Relaxed surfaces of Ag2MgGeO4 (I-4)

Miller indices refer to the conventional cell with roughly a = 5.1 Å, c = 8.8 Å. A slab's termination, or an adsorbate's site, needn't be the most stable one. Unless it was free, the lattice is the bulk crystal's, which may come from another functional.

A (100) slab (10 Ag, 5 Ge, 5 Mg and 20 O atoms), relaxed in r2SCAN:
40
Lattice="5.0541 0 0 0 8.5989 0 0 0 26.868" pbc="T T F"
O 1.126 1.302 7.522
O 4.491 3.781 7.58
Ge 0.045 2.33 8.37
Ag 0.402 5.644 8.411
Mg 2.338 0.259 8.482
Ag 2.57 3.883 8.602
O 3.868 1.232 9.086
O 1.71 7.284 9.456
O 0.869 3.056 9.805
O 3.728 5.402 10.182
Ag 0.048 0.077 10.752
Ge 2.528 6.473 10.83
Ag 2.618 2.047 10.994
Mg 0.012 4.302 11.042
O 1.314 5.582 11.76
O 3.296 7.618 11.922
O 4.192 3.142 12.332
O 1.142 1.049 12.595
Ge 0 2.084 13.434
Ag 2.527 4.416 13.434
Ag 0 6.574 13.434
Mg 2.527 8.567 13.434
O 3.912 1.049 14.273
O 0.863 3.142 14.536
O 1.758 7.618 14.946
O 3.74 5.582 15.108
Mg 5.042 4.302 15.826
Ag 2.436 2.047 15.874
Ge 2.526 6.473 16.038
Ag 5.006 0.077 16.117
O 1.326 5.402 16.686
O 4.185 3.056 17.063
O 3.344 7.284 17.412
O 1.186 1.232 17.782
Ag 2.485 3.883 18.266
Mg 2.716 0.259 18.386
Ge 5.009 2.33 18.498
Ag 4.652 5.644 18.457
O 3.928 1.302 19.346
O 0.563 3.781 19.288

A (123) slab (12 Ag, 6 Ge, 6 Mg and 24 O atoms), relaxed in r2SCAN with the first 21 atoms held:
48
Lattice="5.5908 0 0 -2.2845 11.0681 0 0 0 26.0582" pbc="T T F"
O -0.625 10.708 10.75
Ag 4.328 5.509 11.036
O -0.149 7.596 10.957
Ag 1.533 3.778 11.48
O 2.149 6.079 11.759
Mg 4.328 2.047 11.923
Ge 1.533 0.316 12.367
O 2.473 1.799 12.453
O -0.625 3.784 12.524
O 5.441 0.672 12.731
Ag 2.044 9.654 12.811
Ag -0.752 7.923 13.254
O -0.136 10.223 13.534
Mg 2.044 6.192 13.698
Ge -0.752 4.461 14.142
O 0.189 5.943 14.228
O 2.681 7.928 14.299
O 3.157 4.816 14.506
Ag 2.044 2.73 14.585
Ag 4.839 0.999 15.029
O -0.136 3.299 15.309
O 4.395 3.847 7.716
O 3.94 0.921 8.102
Ag 3.082 5.407 8.325
Ge 3.621 2.532 8.667
Mg 0.378 4.043 8.891
O 1.927 2.866 8.998
O 1.133 5.913 9.097
Ag 0.591 0.888 9.156
Ag 1.643 10.31 9.378
O 4.692 2.763 10.088
O 2.426 8.4 10.084
Ge 1.417 6.996 10.459
Mg -1.38 8.956 10.503
Mg -0.249 10.352 15.55
O 2.639 1.053 16.041
Ge 2.509 8.558 15.957
O 3.481 10.035 16.023
O 0.824 8.893 16.16
Ag -0.402 6.99 16.287
O 3.111 7.4 17.104
Mg -0.485 3.138 17.196
Ag 2.912 5.34 17.165
O 3.257 3.331 17.58
Ge 2.431 1.753 17.707
Ag 4.929 0.021 17.818
O 0.74 1.982 17.983
O 3.257 0.75 18.828

A (112) slab (8 Ag, 4 Ge, 4 Mg and 16 O atoms), relaxed in r2SCAN with the first 12 atoms held:
32
Lattice="5.5908 0 0 0 7.1476 0 0 0 25.2214" pbc="T T F"
Mg 3.306 0 10.79
Ge 0.511 1.787 10.79
Ag 3.306 3.574 10.79
Ag 0.511 5.361 10.79
O 0.384 2.041 12.525
O 3.202 6.776 12.697
O 2.877 3.946 13.087
O 5.5 5.107 13.097
Ag 1.022 0 13.538
Ag 3.817 1.787 13.538
Mg 1.022 3.574 13.538
Ge 3.817 5.361 13.538
O 2.303 6.841 7.261
O 2.037 3.915 7.605
O 4.6 5.168 7.65
Ag 2.457 1.777 7.728
Ge 2.924 5.394 8.033
Mg 0.218 3.835 8.151
Ag 0.272 7.039 8.188
O 2.69 5.59 9.792
O 5.477 3.174 9.904
O 5.15 0.38 10.312
O 2.192 1.535 10.37
O 5.089 0.666 14.983
O 3.522 5.578 15.302
O 1.021 3.165 15.493
Ag 1.015 5.46 15.975
Mg 3.546 0.305 16.193
Ge 0.42 1.645 16.168
Ag 3.804 3.651 16.268
O 1.668 0.498 16.623
O 4.577 1.837 17.195
